Relaxed surfaces of Ga3AlSb4 (P-43m)

Miller indices refer to the conventional cell with roughly a = 6.2 Å. A slab's termination, or an adsorbate's site, needn't be the most stable one. Unless it was free, the lattice is the bulk crystal's, which may come from another functional.

A (100) slab (3 Al, 9 Ga and 12 Sb atoms), relaxed in r2SCAN+rVV10:
24
Lattice="6.119 0 0 0 6.119 0 0 0 32.637" pbc="T T F"
Ga 3.06 0 8.464
Sb 4.811 1.782 8.529
Sb 1.308 4.337 8.529
Al 0 0 10.146
Ga 3.06 3.06 10.194
Sb 1.534 1.514 11.732
Sb 4.585 4.605 11.732
Ga 0 3.06 13.24
Ga 3.06 0 13.272
Sb 4.59 1.542 14.783
Sb 1.529 4.577 14.783
Al 0 0 16.319
Ga 3.06 3.06 16.319
Sb 1.542 1.529 17.854
Sb 4.577 4.59 17.854
Ga 3.06 0 19.397
Ga 0 3.06 19.365
Sb 4.605 1.534 20.905
Sb 1.514 4.585 20.905
Ga 3.06 3.06 22.443
Al 0 0 22.491
Sb 1.782 1.308 24.108
Sb 4.337 4.811 24.108
Ga 0 3.06 24.173

A (210) slab (4 Al, 12 Ga and 16 Sb atoms), relaxed in r2SCAN+rVV10 with the first 10 atoms held:
32
Lattice="6.119 0 0 0 13.6825 0 0 0 25.2339" pbc="T T F"
Sb 1.534 6.159 11.241
Sb 4.585 13.004 11.249
Ga 0 1.368 11.931
Ga 3.06 8.21 11.931
Sb 4.585 3.415 12.613
Sb 1.534 10.26 12.621
Al 0 5.473 13.299
Ga 3.06 12.314 13.299
Sb 1.534 0.686 13.977
Sb 4.585 7.531 13.985
Sb 5.11 0.045 7.278
Sb 4.453 4.751 8.211
Sb 1.146 11.917 8.3
Al 5.753 2.399 8.376
Ga 1.62 9.022 8.498
Ga 3.122 13.572 9.124
Ga 5.782 6.712 9.439
Sb 4.372 8.96 9.726
Sb 1.707 2.037 9.915
Ga 3.16 4.168 10.488
Al 6.074 10.937 10.541
Ga 3.022 2.74 14.676
Ga 0.092 9.516 14.735
Sb 4.765 11.648 15.301
Sb 1.324 4.704 15.513
Ga 2.682 6.99 15.753
Al 0.056 0.12 16.116
Ga 4.635 4.647 16.717
Ga 2.699 11.272 16.835
Sb 4.168 1.766 16.923
Sb 1.392 8.95 17.013
Sb 2.075 13.59 17.949

A (331) slab (8 Al, 24 Ga and 32 Sb atoms), relaxed in r2SCAN+rVV10 with the first 32 atoms held:
64
Lattice="8.6536 0 0 4.3268 18.86 0 0 0 24.4626" pbc="T T F"
Sb 8.654 11.917 9.948
Sb 2.17 2.477 9.952
Sb 6.484 2.477 9.952
Sb 4.327 11.914 9.96
Ga 4.327 3.971 10.304
Al 8.654 3.971 10.304
Ga 6.49 13.401 10.304
Ga 10.817 13.401 10.304
Sb 2.17 8.433 11.355
Sb 6.484 8.433 11.355
Sb 4.327 17.87 11.364
Sb 8.654 17.873 11.351
Ga 2.163 0.496 11.707
Ga 6.49 0.496 11.707
Ga 4.327 9.926 11.707
Al 8.654 9.926 11.707
Sb 4.327 4.969 12.755
Sb 8.654 4.966 12.767
Sb 6.484 14.389 12.759
Sb 10.823 14.389 12.759
Ga 2.163 6.452 13.111
Ga 6.49 6.452 13.111
Ga 4.327 15.882 13.111
Al 8.654 15.882 13.111
Sb 2.157 1.485 14.163
Sb 6.496 1.485 14.163
Sb 4.327 10.925 14.159
Sb 8.654 10.922 14.171
Al 4.327 2.978 14.515
Ga 8.654 2.978 14.515
Ga 6.49 12.408 14.515
Ga 10.817 12.408 14.515
Sb 8.654 18.543 6.947
Sb 2.155 9.118 6.965
Sb 6.499 9.118 6.965
Sb 4.327 18.584 6.968
Ga 2.179 0.757 7.946
Ga 6.474 0.757 7.946
Al 4.327 10.192 7.949
Ga 8.654 10.195 7.937
Sb 4.327 5.734 8.361
Sb 8.654 5.771 8.386
Sb 6.494 15.188 8.393
Sb 10.813 15.188 8.393
Ga 2.177 7.205 8.889
Ga 6.477 7.205 8.889
Ga 8.654 16.65 8.893
Al 4.327 16.667 8.894
Al 4.327 8.763 15.572
Ga 8.654 8.771 15.584
Ga 6.495 18.21 15.597
Ga 10.812 18.21 15.597
Sb 2.154 7.331 15.736
Sb 6.5 7.331 15.736
Sb 4.327 16.784 15.72
Sb 8.654 16.758 15.733
Ga 2.152 4.947 16.84
Ga 6.502 4.947 16.84
Al 4.327 14.384 16.821
Ga 8.654 14.37 16.858
Sb 8.654 3.527 17.182
Sb 4.327 3.559 17.184
Sb 6.493 12.963 17.185
Sb 10.814 12.963 17.185

A (310) slab (12 Al, 36 Ga and 48 Sb atoms), relaxed in r2SCAN+rVV10:
96
Lattice="12.238 0 0 0 19.35 0 0 0 25.8956" pbc="T T F"
Sb 5.128 18.733 7.133
Sb 5.122 9.054 7.157
Sb 1.399 6.946 7.837
Sb 7.206 7.123 7.816
Sb 1.428 16.61 7.84
Sb 7.245 16.84 7.803
Ga 2.303 4.54 8.11
Ga 2.327 14.209 8.115
Al 5.761 1.46 8.583
Ga 5.778 11.113 8.58
Al 0.544 2.846 8.746
Ga 0.584 12.531 8.72
Sb 10.469 4.041 8.773
Sb 10.505 13.687 8.773
Ga 3.218 8.485 8.997
Ga 3.242 18.171 8.988
Sb 4.68 3.843 9.05
Sb 4.689 13.477 9.058
Ga 8.711 8.479 9.439
Ga 8.717 18.176 9.468
Ga 12.205 5.823 9.819
Al 12.22 15.49 9.827
Sb 1.709 0.839 10.017
Ga 6.188 5.89 9.99
Sb 1.726 10.536 10.014
Al 6.194 15.562 9.955
Sb 7.761 1.115 10.224
Sb 7.781 10.777 10.207
Ga 9.374 3.107 10.975
Sb 10.72 7.737 10.958
Ga 9.382 12.784 10.97
Sb 10.737 17.42 10.97
Ga 3.161 2.841 11.06
Sb 4.6 7.688 11.105
Ga 3.165 12.523 11.084
Sb 4.61 17.367 11.102
Sb 1.533 4.833 11.84
Al 0.078 9.668 11.929
Sb 1.541 14.515 11.86
Sb 7.673 14.566 11.95
Ga 0.084 19.338 11.944
Sb 7.671 4.899 11.959
Al 6.176 9.64 12.054
Ga 6.166 19.311 12.066
Sb 10.801 1.948 12.865
Ga 9.162 6.845 12.933
Sb 10.788 11.632 12.873
Ga 9.173 16.507 12.928
Sb 4.669 1.913 13.022
Ga 3.043 6.7 12.962
Sb 4.682 11.597 13.031
Ga 3.054 16.388 12.968
Al 0.057 3.905 13.842
Ga 0.047 13.584 13.83
Sb 1.552 8.646 13.936
Sb 1.554 18.329 13.946
Al 6.197 3.877 13.967
Ga 6.203 13.557 13.951
Sb 7.66 18.38 14.036
Sb 7.652 8.712 14.056
Ga 9.284 1.022 14.811
Sb 10.719 5.857 14.791
Ga 9.28 10.704 14.836
Sb 10.729 15.528 14.794
Ga 3.263 0.761 14.926
Sb 4.601 5.808 14.937
Ga 3.255 10.438 14.921
Sb 4.618 15.475 14.926
Sb 1.662 2.768 15.689
Sb 1.642 12.43 15.672
Sb 7.845 3.009 15.882
Ga 0.069 7.655 15.905
Sb 7.828 12.706 15.878
Al 0.075 17.333 15.94
Ga 6.086 7.722 16.077
Al 6.101 17.405 16.069
Ga 2.598 14.719 16.427
Ga 2.592 5.066 16.456
Sb 10.808 0.068 16.838
Sb 10.8 9.702 16.845
Ga 9.337 5.06 16.898
Ga 9.361 14.724 16.907
Sb 4.35 9.504 17.122
Al 6.663 10.699 17.149
Sb 4.386 19.208 17.123
Ga 6.703 1.014 17.176
Ga 11.897 2.432 17.316
Al 11.88 12.085 17.313
Ga 8.422 9.005 17.786
Ga 8.446 18.686 17.781
Sb 1.087 6.422 18.079
Sb 7.518 6.599 18.058
Sb 1.126 16.055 18.092
Sb 7.547 16.285 18.056
Sb 11.241 4.491 18.739
Sb 11.247 14.162 18.763
